Relaxed structures: P42/nmc HfO2(001) on P-4m2 AlInAs2(100) [zincblende (110)]

6 cells of HfO2(001) on 3 of AlInAs2(100), with [100] along [011]; the film is strained by +1.1% and −5.0% in the plane and +1.2% along its normal. The learned potential PET-MAD placed the film on the substrate, for up to three pairs of terminations. DFT then relaxed up to 6 Å on each side of the interface, with the rest of the substrate held and the rest of the film rigid, and the same atoms of each slab alone.

The interface (18 Al, 36 As, 42 Hf, 18 In and 84 O atoms), relaxed in r2SCAN+rVV10:
198
Lattice="4.1398 5.8982 0 -8.2796 5.8982 0 0 0 56" pbc="T T F"
As -2.072 4.077 6.751
As 2.068 4.076 6.751
As -2.072 9.975 6.751
In -4.142 5.458 7.406
In -0.002 5.458 7.406
In -4.142 11.356 7.406
Al -2.068 2.947 8.933
Al -6.208 8.846 8.933
Al -2.068 8.846 8.933
As 0.001 1.599 8.997
As -4.139 7.498 8.997
As 0.001 7.498 8.997
As -2.066 4.267 11.054
As 2.074 4.267 11.054
In -4.136 5.884 11.093
In 0.004 5.884 11.093
As -2.066 10.165 11.054
In -4.136 11.782 11.093
As 0 1.601 13.138
Al -2.07 2.949 13.138
Al 2.07 2.949 13.138
As -4.14 7.499 13.138
As 0 7.499 13.138
Al -2.07 8.847 13.138
In 0 0 15.208
As -2.07 4.297 15.208
As 2.07 4.297 15.208
In -4.14 5.898 15.208
In 0 5.898 15.208
As -2.07 10.195 15.208
As 0 1.601 17.278
Al -2.07 2.949 17.278
Al 2.07 2.949 17.278
As -4.14 7.499 17.278
As 0 7.499 17.278
Al -2.07 8.847 17.278
In 0 0 19.348
As -2.07 4.297 19.348
As 2.07 4.297 19.348
In -4.14 5.898 19.348
In 0 5.898 19.348
As -2.07 10.195 19.348
As 0 1.601 21.418
Al -2.07 2.949 21.418
Al 2.07 2.949 21.418
As -4.14 7.499 21.418
As 0 7.499 21.418
Al -2.07 8.847 21.418
In 0 0 23.488
As -2.07 4.297 23.488
As 2.07 4.297 23.488
In -4.14 5.898 23.488
In 0 5.898 23.488
As -2.07 10.195 23.488
Al 2.024 2.931 25.545
Al -2.088 8.811 25.547
As -0.024 1.565 25.555
Al -2.041 2.974 25.551
As -4.181 7.487 25.555
As 0.029 7.522 25.58
As -1.979 4.467 27.52
In -4.203 5.79 27.546
In -4.182 11.652 27.535
As 1.997 4.249 27.639
As -2.116 10.11 27.628
In 0.1 6.053 27.754
As -0.17 1.454 29.53
Al -1.978 3.086 29.497
Al -6.328 8.56 29.518
As -4.217 7.262 29.644
Al -2.241 8.601 29.59
As 0.054 7.771 29.78
O -1.799 3.659 31.201
O 1.654 3.073 31.27
O -2.512 8.839 31.356
O 1.116 5.846 31.862
O -3.887 11.115 31.885
O -5.573 6.249 32.004
Hf 0.797 1.212 32.082
Hf 1.226 7.878 32.34
Hf -0.691 4.835 32.423
Hf -5.829 4.311 32.527
Hf 2.602 4.487 32.453
Hf -3.689 7.28 32.452
O -1.95 6.257 32.574
O -1.023 1.797 32.985
O -4.094 3.495 33.139
O -4.786 8.772 33.314
O 0.829 4.21 33.761
O -2.512 8.364 34.007
O -1.639 4.02 34.141
O 0.436 6.941 34.123
O -7.124 7.527 34.103
O -6.533 4.88 34.216
O -4.223 6.14 34.221
O 3.18 5.16 34.328
Hf -0.337 2.641 35.021
Hf -3.88 9.581 35.124
Hf -3.237 4.64 35.162
Hf -1.16 7.602 35.21
Hf 1.497 5.583 35.328
Hf -5.984 6.503 35.372
O -1.547 1.344 36.082
O -4.348 3.213 36.094
O -2.174 6.129 36.113
O -4.955 8.148 36.2
O 0.416 4.114 36.276
O -7.149 5.134 36.429
O 0.909 1.692 36.731
O -2.529 8.558 36.739
O -2.058 3.776 36.823
O 2.8 4.736 36.819
O -4.611 5.608 36.786
O 0.2 6.618 36.773
Hf -0.184 0.245 37.785
Hf -2.943 2.211 37.785
Hf 1.886 3.194 37.785
Hf -5.703 4.177 37.785
Hf -0.874 5.16 37.785
Hf -3.633 7.126 37.785
O -1.562 1.23 38.879
O -4.322 3.196 38.879
O 0.507 4.179 38.879
O -7.082 5.162 38.879
O -2.252 6.145 38.879
O -5.012 8.111 38.879
O 0.853 1.72 39.34
O -1.907 3.687 39.34
O 2.923 4.67 39.34
O -4.667 5.653 39.34
O 0.163 6.636 39.34
O -2.597 8.602 39.34
Hf -0.528 2.703 40.435
Hf -3.288 4.669 40.435
Hf 1.542 5.652 40.435
Hf -6.048 6.635 40.435
Hf -1.218 7.618 40.435
Hf -3.978 9.584 40.435
O -1.561 1.228 41.451
O -4.321 3.194 41.451
O 0.509 4.177 41.451
O -7.081 5.16 41.451
O -2.251 6.144 41.451
O -5.011 8.11 41.451
O 0.853 1.719 41.985
O -1.907 3.685 41.985
O 2.922 4.668 41.985
O -4.667 5.651 41.985
O 0.163 6.634 41.985
O -2.597 8.6 41.985
Hf -0.184 0.245 43.001
Hf -2.943 2.211 43.001
Hf 1.886 3.194 43.001
Hf -5.703 4.177 43.001
Hf -0.874 5.16 43.001
Hf -3.633 7.126 43.001
O -1.552 1.245 44.076
O -4.312 3.211 44.076
O 0.518 4.194 44.076
O -7.072 5.177 44.076
O -2.242 6.16 44.076
O -5.002 8.126 44.076
O 0.862 1.733 44.625
O -1.898 3.699 44.625
O 2.932 4.683 44.625
O -4.658 5.665 44.625
O 0.172 6.649 44.625
O -2.588 8.615 44.625
Hf -0.536 2.694 45.692
Hf -3.296 4.66 45.692
Hf 1.534 5.643 45.692
Hf -6.055 6.626 45.692
Hf -1.226 7.609 45.692
Hf -3.985 9.575 45.692
O -1.558 1.214 46.647
O -4.318 3.18 46.647
O 0.511 4.163 46.647
O -7.078 5.146 46.647
O -2.248 6.129 46.647
O -5.008 8.096 46.647
O 0.856 1.705 47.372
O -1.904 3.671 47.372
O 2.926 4.654 47.372
O -4.663 5.637 47.372
O 0.166 6.62 47.372
O -2.594 8.586 47.372
Hf -0.183 0.233 48.29
Hf -2.943 2.199 48.29
Hf 1.887 3.182 48.29
Hf -5.703 4.165 48.29
Hf -0.873 5.148 48.29
Hf -3.633 7.114 48.29
O -1.562 1.215 49.315
O -4.322 3.181 49.315
O 0.508 4.164 49.315
O -7.082 5.147 49.315
O -2.252 6.13 49.315
O -5.012 8.097 49.315

The strained slab of P42/nmc HfO2(001) alone (42 Hf and 84 O atoms), relaxed in r2SCAN+rVV10:
126
Lattice="4.1398 5.8982 0 -8.2796 5.8982 0 0 0 32" pbc="T T F"
O -1.468 4.691 7.085
O 3.777 5.389 7.094
O 0.577 7.653 7.091
O -6.548 8.316 7.101
O -4.669 5.578 7.184
O -2.673 8.58 7.186
Hf 0.576 1.062 7.977
Hf -2.391 3.175 7.969
Hf 2.665 4.003 7.978
Hf -0.309 6.11 7.968
Hf -5.732 4.103 8.094
Hf -3.673 7.059 8.094
O -1.105 1.849 8.725
O 0.986 4.784 8.724
O -1.931 6.65 9.027
O -4.008 3.668 9.065
O -6.683 5.599 9.057
O -4.641 8.53 9.095
O 1.116 2.016 9.843
O -1.657 4.025 9.831
O 3.21 4.978 9.839
O 0.408 6.947 9.835
O -4.279 6.138 9.937
O -2.221 9.096 9.938
Hf -0.526 2.664 10.791
Hf 1.554 5.606 10.791
Hf -3.281 4.639 10.863
Hf -6.024 6.598 10.863
Hf -1.21 7.593 10.852
Hf -3.959 9.543 10.874
O -1.545 1.2 11.736
O 0.53 4.147 11.736
O -4.281 3.162 11.846
O -2.207 6.119 11.839
O -7.066 5.156 11.851
O -5.002 8.098 11.858
O 0.842 1.699 12.409
O -1.875 3.637 12.404
O 2.918 4.645 12.406
O -4.651 5.605 12.412
O 0.199 6.582 12.407
O -2.588 8.559 12.412
Hf -0.171 0.207 13.403
Hf -2.93 2.173 13.403
Hf 1.899 3.156 13.403
Hf -5.69 4.139 13.403
Hf -0.86 5.122 13.403
Hf -3.62 7.088 13.403
O -1.549 1.192 14.498
O -4.309 3.158 14.498
O 0.52 4.141 14.498
O -7.069 5.125 14.498
O -2.239 6.108 14.498
O -4.999 8.074 14.498
O 0.866 1.683 14.958
O -1.894 3.649 14.958
O 2.936 4.632 14.958
O -4.654 5.615 14.958
O 0.176 6.598 14.958
O -2.584 8.564 14.958
Hf -0.515 2.665 16.054
Hf -3.275 4.631 16.054
Hf 1.555 5.614 16.054
Hf -6.035 6.597 16.054
Hf -1.205 7.58 16.054
Hf -3.965 9.546 16.054
O -1.548 1.191 17.07
O -4.308 3.157 17.07
O 0.522 4.14 17.07
O -7.068 5.123 17.07
O -2.238 6.106 17.07
O -4.998 8.072 17.07
O 0.866 1.681 17.604
O -1.894 3.647 17.604
O 2.936 4.63 17.604
O -4.654 5.613 17.604
O 0.176 6.596 17.604
O -2.584 8.562 17.604
Hf -0.171 0.207 18.62
Hf -2.93 2.173 18.62
Hf 1.899 3.156 18.62
Hf -5.69 4.139 18.62
Hf -0.86 5.122 18.62
Hf -3.62 7.088 18.62
O -1.539 1.207 19.695
O -4.298 3.173 19.695
O 0.531 4.156 19.695
O -7.058 5.139 19.695
O -2.229 6.122 19.695
O -4.989 8.088 19.695
O 0.875 1.696 20.244
O -1.885 3.662 20.244
O 2.945 4.645 20.244
O -4.645 5.628 20.244
O 0.185 6.611 20.244
O -2.575 8.577 20.244
Hf -0.523 2.656 21.311
Hf -3.282 4.622 21.311
Hf 1.547 5.605 21.311
Hf -6.042 6.588 21.311
Hf -1.212 7.571 21.311
Hf -3.972 9.537 21.311
O -1.545 1.177 22.265
O -4.305 3.143 22.265
O 0.525 4.126 22.265
O -7.065 5.109 22.265
O -2.235 6.092 22.265
O -4.995 8.058 22.265
O 0.869 1.667 22.991
O -1.891 3.634 22.991
O 2.939 4.617 22.991
O -4.65 5.6 22.991
O 0.179 6.583 22.991
O -2.58 8.549 22.991
Hf -0.17 0.195 23.909
Hf -2.93 2.161 23.909
Hf 1.9 3.144 23.909
Hf -5.69 4.127 23.909
Hf -0.86 5.11 23.909
Hf -3.62 7.076 23.909
O -1.549 1.178 24.934
O -4.309 3.144 24.934
O 0.521 4.127 24.934
O -7.069 5.11 24.934
O -2.239 6.093 24.934
O -4.999 8.059 24.934

The interface (18 Al, 36 As, 42 Hf, 18 In and 84 O atoms), relaxed in r2SCAN+rVV10:
198
Lattice="4.1398 5.8982 0 -8.2796 5.8982 0 0 0 56" pbc="T T F"
As -0.004 1.471 6.583
As -4.144 7.369 6.583
As -0.004 7.369 6.583
Al -2.074 2.555 7.326
Al -6.213 8.454 7.326
Al -2.074 8.454 7.326
In 0.002 0.035 8.815
In -4.138 5.933 8.815
In 0.002 5.933 8.815
As -2.07 4.321 8.993
As 2.07 4.321 8.993
As -2.069 10.219 8.993
As 0 1.577 10.98
Al -2.07 2.933 11.036
As -4.14 7.475 10.98
As 0 7.475 10.98
Al -6.21 8.831 11.036
Al -2.07 8.831 11.036
In 0 0 13.079
As -2.07 4.297 13.079
As 2.07 4.297 13.079
In -4.14 5.898 13.079
In 0 5.898 13.079
As -2.07 10.195 13.079
As 0 1.601 15.148
Al -2.07 2.949 15.148
Al 2.07 2.949 15.148
As -4.14 7.499 15.148
As 0 7.499 15.148
Al -2.07 8.847 15.148
In 0 0 17.218
As -2.07 4.297 17.218
As 2.07 4.297 17.218
In -4.14 5.898 17.218
In 0 5.898 17.218
As -2.07 10.195 17.218
As 0 1.601 19.288
Al -2.07 2.949 19.288
Al 2.07 2.949 19.288
As -4.14 7.499 19.288
As 0 7.499 19.288
Al -2.07 8.847 19.288
In 0 0 21.358
As -2.07 4.297 21.358
As 2.07 4.297 21.358
In -4.14 5.898 21.358
In 0 5.898 21.358
As -2.07 10.195 21.358
As 0 1.601 23.428
Al -2.07 2.949 23.428
Al 2.07 2.949 23.428
As -4.14 7.499 23.428
As 0 7.499 23.428
Al -2.07 8.847 23.428
In 0.015 0.023 25.501
As -2.102 4.295 25.478
As 2.092 4.306 25.513
In -4.178 5.894 25.494
In -0.009 5.872 25.487
As -2.094 10.174 25.487
As 0.047 1.724 27.519
Al -2.113 2.912 27.515
Al -2.094 8.769 27.512
As -4.173 7.471 27.6
As -0.03 7.461 27.568
Al 2.131 3.056 27.658
In -4.091 11.73 29.347
In -4.191 5.566 29.368
In -0.109 5.581 29.365
As -2.102 4.029 29.635
As -2.172 10.017 29.551
As 2.096 4.332 29.764
O 0.256 0.501 31.457
O -4.74 5.949 31.543
O -0.454 5.633 31.568
O -1.78 8.015 31.982
O -5.033 8.715 32.039
O -3.435 3.157 32.112
Hf -5.329 4.04 32.235
Hf -4.878 10.733 32.545
Hf -1.54 4.164 32.639
Hf 0.343 7.091 32.627
Hf -3.57 7.303 32.602
Hf -6.827 7.588 32.553
O 0.227 3.127 32.9
O 2.076 6.283 33.249
O -3.001 10.396 33.15
O -2.681 5.66 33.418
O -5.393 7.056 33.951
O 0.404 0.744 34.237
O -0.443 5.251 34.198
O 2.66 3.926 34.342
O -4.969 4.443 34.253
O -0.328 7.689 34.322
O -2.116 3.02 34.383
O -3.003 7.928 34.477
Hf -6.499 5.4 35.179
Hf -1.119 1.501 35.29
Hf 0.963 4.471 35.327
Hf -1.782 6.463 35.281
Hf -3.862 3.364 35.52
Hf -4.669 8.367 35.5
O -0.021 2.969 36.221
O 1.89 5.997 36.229
O -2.836 5.019 36.346
O -3.533 9.995 36.272
O -5.745 6.871 36.438
O -0.88 7.881 36.574
O -2.489 2.481 36.938
O 2.316 3.491 36.932
O -5.232 4.441 36.887
O -0.399 5.401 36.9
O 0.055 0.638 36.966
O -3.353 7.493 36.967
Hf 1.248 2.023 37.934
Hf -1.512 3.989 37.934
Hf 3.318 4.972 37.934
Hf -4.272 5.955 37.934
Hf 0.558 6.938 37.934
Hf -2.202 8.904 37.934
O -0.131 3.008 39.029
O -2.891 4.974 39.029
O 1.939 5.957 39.029
O -5.651 6.941 39.029
O -0.821 7.924 39.029
O -3.581 9.89 39.029
O 0.214 0.55 39.489
O -2.546 2.516 39.489
O 2.284 3.499 39.489
O -5.306 4.482 39.489
O -0.476 5.465 39.489
O -3.236 7.431 39.489
Hf -1.167 1.532 40.584
Hf -3.926 3.498 40.584
Hf 0.903 4.481 40.584
Hf -6.686 5.464 40.584
Hf -1.857 6.447 40.584
Hf -4.617 8.413 40.584
O -0.13 3.007 41.601
O -2.89 4.973 41.601
O 1.94 5.956 41.601
O -5.65 6.939 41.601
O -0.82 7.922 41.601
O -3.58 9.888 41.601
O 0.214 0.548 42.135
O -2.546 2.514 42.135
O 2.284 3.497 42.135
O -5.306 4.48 42.135
O -0.476 5.463 42.135
O -3.236 7.429 42.135
Hf 1.248 2.023 43.151
Hf -1.512 3.989 43.151
Hf 3.318 4.972 43.151
Hf -4.272 5.955 43.151
Hf 0.558 6.938 43.151
Hf -2.202 8.904 43.151
O -0.12 3.023 44.226
O -2.88 4.989 44.226
O 1.95 5.972 44.226
O -5.64 6.955 44.226
O -0.81 7.938 44.226
O -3.57 9.904 44.226
O 0.223 0.563 44.775
O -2.537 2.529 44.775
O 2.293 3.512 44.775
O -5.296 4.495 44.775
O -0.467 5.478 44.775
O -3.226 7.444 44.775
Hf -1.174 1.523 45.841
Hf -3.934 3.489 45.841
Hf 0.896 4.472 45.841
Hf -6.694 5.455 45.841
Hf -1.864 6.438 45.841
Hf -4.624 8.404 45.841
O -0.127 2.993 46.796
O -2.887 4.959 46.796
O 1.943 5.942 46.796
O -5.647 6.925 46.796
O -0.817 7.908 46.796
O -3.577 9.874 46.796
O 0.218 0.534 47.522
O -2.542 2.501 47.522
O 2.288 3.483 47.522
O -5.302 4.467 47.522
O -0.472 5.45 47.522
O -3.232 7.416 47.522
Hf 1.248 2.011 48.44
Hf -1.512 3.977 48.44
Hf 3.318 4.96 48.44
Hf -4.271 5.943 48.44
Hf 0.558 6.926 48.44
Hf -2.202 8.892 48.44
O -0.131 2.994 49.465
O -2.891 4.96 49.465
O 1.939 5.943 49.465
O -5.651 6.926 49.465
O -0.821 7.909 49.465
O -3.581 9.875 49.465
